Relaxed structures from a DFT study of the gas-phase reaction Hf(CH3O)3Cp + cyclo[NHSiH2NHSiH2] → Hf(NHSiH2NHSiH2(cyclo[CHCHCHCHCH]))(CH3O)3; second reactant: a molecular model of a silazane ring of two Si, surface modeled: silicon nitride

They can include metastable forms and fragments. Learned potentials proposed many of the starting structures.

A free molecule (8 C, 20 H, 1 Hf, 2 N, 3 O and 2 Si atoms, singlet), relaxed in ωB97X-D3(BJ):
36
pbc="F F F"
Hf -0.467 -0.952 1.454
C -2.89 1.319 1.76
H -2.861 2.051 0.93
H -3.893 0.855 1.765
H -2.77 1.879 2.705
O -1.896 0.359 1.616
C 2.557 -0.123 2.388
H 2.747 0.94 2.625
H 3.408 -0.493 1.785
H 2.54 -0.689 3.337
O 1.361 -0.265 1.686
C -0.961 -2.899 4.096
H -1.842 -2.522 4.647
H -0.104 -2.917 4.793
H -1.171 -3.94 3.79
O -0.685 -2.102 2.99
N -0.653 -2.399 -0.064
H -0.82 -3.391 -0.002
Si -0.313 -1.555 -1.486
H 0.941 -1.941 -2.189
H -1.404 -1.48 -2.496
N -0.101 0.045 -0.758
H -0.875 0.667 -0.972
Si 1.417 0.904 -0.843
H 1.523 1.965 0.183
H 2.54 -0.056 -0.791
C 1.479 1.805 -2.529
H 2.441 2.342 -2.55
C 0.243 2.634 -2.566
H 0.075 3.517 -1.945
C -0.641 2.065 -3.43
H -1.658 2.411 -3.631
C -0.011 0.91 -4.063
H -0.489 0.263 -4.801
C 1.254 0.777 -3.58
H 1.98 0.011 -3.856
